Relaxed structures: Fm-3m Cu(111) on P-3m1 TiTe2(0001)

9 cells of Cu(111) on 4 of TiTe2(0001), with [01-1] along [11-20]; the film is strained by −0.1% and −0.1% in the plane and +0.1% along its normal. The learned potential PET-MAD placed the film on the substrate, for up to three pairs of terminations. DFT then relaxed up to 6 Å on each side of the interface, with the rest of the substrate held and the rest of the film rigid, and the same atoms of each slab alone.

The interface (Cu54Te16Ti8), relaxed in r2SCAN+rVV10:
78
Lattice="7.5647 0 0 -3.7823 6.5512 0 0 0 35.84" pbc="T T F"
Te 1.885 1.087 6.633
Te 5.667 1.087 6.633
Te -0.006 4.363 6.633
Te 3.776 4.363 6.633
Ti 1.88 3.262 8.35
Ti 5.662 3.262 8.35
Ti -0.011 6.538 8.35
Ti 3.771 6.538 8.35
Te -0.008 2.182 10.057
Te 3.775 2.182 10.057
Te -1.899 5.458 10.057
Te 1.884 5.458 10.057
Te 1.874 1.076 13.234
Te 5.653 1.077 13.234
Te -0.019 4.354 13.235
Te 3.761 4.352 13.219
Ti 1.886 3.266 14.886
Ti 5.645 3.266 14.882
Ti -0.02 6.536 14.884
Ti 3.767 6.52 14.881
Te -0.022 2.167 16.549
Te 3.762 2.161 16.636
Te -1.904 5.447 16.634
Te 1.864 5.446 16.632
Cu -0.084 6.482 19.044
Cu -0.077 2.116 19.069
Cu 2.453 2.115 19.063
Cu 4.949 2.115 19.067
Cu -1.348 4.31 19.059
Cu 1.187 4.31 19.058
Cu 3.7 4.297 19.12
Cu -2.597 6.472 19.061
Cu 2.434 6.471 19.063
Cu -0.083 0.652 21.083
Cu 2.441 0.659 21.091
Cu 4.958 0.658 21.091
Cu -1.349 2.848 21.083
Cu 1.186 2.849 21.086
Cu 3.7 2.844 21.129
Cu -2.604 5.026 21.124
Cu -0.082 5.029 21.09
Cu 2.439 5.026 21.127
Cu 1.174 1.39 23.146
Cu 6.221 1.39 23.146
Cu -0.085 3.57 23.146
Cu 3.698 1.386 23.154
Cu 2.434 3.571 23.166
Cu 4.962 3.571 23.165
Cu -1.344 5.757 23.152
Cu 1.175 5.757 23.153
Cu 3.698 5.76 23.164
Cu -0.08 2.114 25.209
Cu 2.441 2.114 25.209
Cu 4.963 2.114 25.209
Cu -1.341 4.298 25.209
Cu 1.181 4.298 25.209
Cu 3.702 4.298 25.209
Cu -2.602 6.481 25.209
Cu -0.08 6.481 25.209
Cu 2.441 6.481 25.209
Cu -0.076 0.65 27.242
Cu 2.445 0.65 27.242
Cu 4.967 0.65 27.242
Cu -1.337 2.834 27.242
Cu 1.185 2.834 27.242
Cu 3.706 2.834 27.242
Cu -2.598 5.017 27.242
Cu -0.076 5.017 27.242
Cu 2.445 5.017 27.242
Cu 1.184 1.379 29.271
Cu 3.706 1.379 29.271
Cu 6.228 1.379 29.271
Cu -0.076 3.562 29.271
Cu 2.445 3.562 29.271
Cu 4.967 3.562 29.271
Cu -1.337 5.746 29.271
Cu 1.184 5.746 29.271
Cu 3.706 5.746 29.271

The strained slab of Fm-3m Cu(111) alone (Cu54), relaxed in r2SCAN+rVV10:
54
Lattice="7.5647 0 0 -3.7823 6.5512 0 0 0 24" pbc="T T F"
Cu -0.087 2.114 6.888
Cu 2.434 2.114 6.888
Cu 4.956 2.114 6.888
Cu -1.348 4.298 6.888
Cu 1.173 4.298 6.888
Cu 3.695 4.298 6.888
Cu -2.609 6.482 6.888
Cu -0.087 6.482 6.888
Cu 2.434 6.482 6.888
Cu -0.089 0.66 8.919
Cu 2.433 0.66 8.919
Cu 4.954 0.66 8.919
Cu -1.35 2.844 8.919
Cu 1.172 2.844 8.919
Cu 3.694 2.844 8.919
Cu -2.61 5.027 8.919
Cu -0.089 5.027 8.919
Cu 2.433 5.027 8.919
Cu 1.169 1.39 10.966
Cu 3.691 1.39 10.966
Cu 6.213 1.39 10.966
Cu -0.091 3.574 10.966
Cu 2.43 3.574 10.966
Cu 4.952 3.574 10.966
Cu -1.352 5.758 10.966
Cu 1.169 5.758 10.966
Cu 3.691 5.758 10.966
Cu -0.086 2.117 13.015
Cu 2.435 2.117 13.015
Cu 4.957 2.117 13.015
Cu -1.347 4.301 13.015
Cu 1.174 4.301 13.015
Cu 3.696 4.301 13.015
Cu -2.608 6.485 13.015
Cu -0.086 6.485 13.015
Cu 2.435 6.485 13.015
Cu -0.082 0.653 15.049
Cu 2.439 0.653 15.049
Cu 4.961 0.653 15.049
Cu -1.343 2.837 15.049
Cu 1.178 2.837 15.049
Cu 3.7 2.837 15.049
Cu -2.604 5.021 15.049
Cu -0.082 5.021 15.049
Cu 2.439 5.021 15.049
Cu 1.178 1.382 17.078
Cu 3.7 1.382 17.078
Cu 6.221 1.382 17.078
Cu -0.082 3.566 17.078
Cu 2.439 3.566 17.078
Cu 4.961 3.566 17.078
Cu -1.343 5.75 17.078
Cu 1.178 5.75 17.078
Cu 3.7 5.75 17.078
